Relaxed structures from a DFT study of a free-standing 2.99 nm thick (0001) film of Ru (P63/mmc); 14 atomic layers, with 7.9 O atoms/nm² adsorbed in an ordered layer on the top face

They can include metastable forms, forms that only their symmetry keeps from distorting, and reference structures, such as a clean host or a free molecule. Many lattices were held, and may come from another functional.

A film (1 O and 28 Ru atoms), relaxed in PBEsol:
29
Lattice="4.063 2.3457 0 -1.3543 2.3458 0 0 0 42.7" pbc="T T F"
Ru 0 1.578 7.683
Ru 2.709 1.579 7.684
Ru 1.354 0.796 9.715
Ru 2.709 3.143 9.715
Ru 0.002 1.58 11.837
Ru 2.71 1.579 11.838
Ru 1.357 0.798 13.969
Ru 2.712 3.144 13.968
Ru 0.007 1.582 16.085
Ru 2.715 1.582 16.086
Ru 1.362 0.8 18.195
Ru 2.717 3.147 18.194
Ru 0.013 1.585 20.317
Ru 2.722 1.585 20.315
Ru 1.37 0.804 22.435
Ru 2.723 3.149 22.435
Ru 0.021 1.589 24.546
Ru 2.731 1.59 24.545
Ru 1.381 0.81 26.664
Ru 2.735 3.156 26.659
Ru 0.033 1.596 28.791
Ru 2.746 1.598 28.779
Ru 1.396 0.818 30.904
Ru 2.744 3.161 30.892
Ru 0.034 1.596 33.022
Ru 2.743 1.597 32.994
Ru 1.406 0.824 35.128
Ru 2.658 3.111 35.193
O 0.068 0.052 36.366

A film (1 O and 28 Ru atoms), relaxed in PBEsol:
29
Lattice="4.063 2.3457 0 -1.3543 2.3458 0 0 0 42.7" pbc="T T F"
Ru -0.001 1.575 7.668
Ru 2.709 1.576 7.669
Ru 1.353 0.793 9.7
Ru 2.708 3.139 9.701
Ru -0.001 1.576 11.823
Ru 2.708 1.576 11.821
Ru 1.351 0.793 13.95
Ru 2.706 3.139 13.95
Ru -0.001 1.575 16.068
Ru 2.708 1.576 16.066
Ru 1.35 0.792 18.176
Ru 2.704 3.137 18.179
Ru -0.004 1.574 20.299
Ru 2.707 1.575 20.296
Ru 1.346 0.79 22.41
Ru 2.702 3.136 22.419
Ru -0.007 1.572 24.537
Ru 2.703 1.573 24.527
Ru 1.345 0.789 26.645
Ru 2.7 3.135 26.653
Ru -0.009 1.571 28.774
Ru 2.706 1.575 28.752
Ru 1.35 0.792 30.863
Ru 2.706 3.139 30.9
Ru -0.02 1.564 33.026
Ru 2.718 1.581 33
Ru 1.299 0.762 35.077
Ru 2.747 3.162 35.144
O 2.646 1.54 36.296

A film (1 O and 28 Ru atoms), relaxed in r2SCAN:
29
Lattice="4.063 2.3457 0 -1.3543 2.3458 0 0 0 42.7" pbc="T T F"
Ru -0.003 1.574 7.546
Ru 2.705 1.574 7.547
Ru 1.352 0.793 9.596
Ru 2.707 3.139 9.597
Ru -0.003 1.574 11.736
Ru 2.706 1.575 11.734
Ru 1.353 0.793 13.882
Ru 2.708 3.139 13.884
Ru -0.005 1.573 16.018
Ru 2.705 1.574 16.015
Ru 1.35 0.792 18.144
Ru 2.706 3.138 18.149
Ru -0.008 1.571 20.286
Ru 2.703 1.573 20.281
Ru 1.349 0.791 22.415
Ru 2.704 3.137 22.425
Ru 2.703 1.573 24.549
Ru -0.009 1.571 24.561
Ru 1.35 0.792 26.683
Ru 2.705 3.138 26.695
Ru -0.01 1.57 28.835
Ru 2.706 1.575 28.81
Ru 1.351 0.792 30.937
Ru 2.708 3.14 30.98
Ru -0.018 1.566 33.121
Ru 2.719 1.582 33.093
Ru 1.298 0.762 35.19
Ru 2.751 3.164 35.26
O 2.646 1.54 36.418
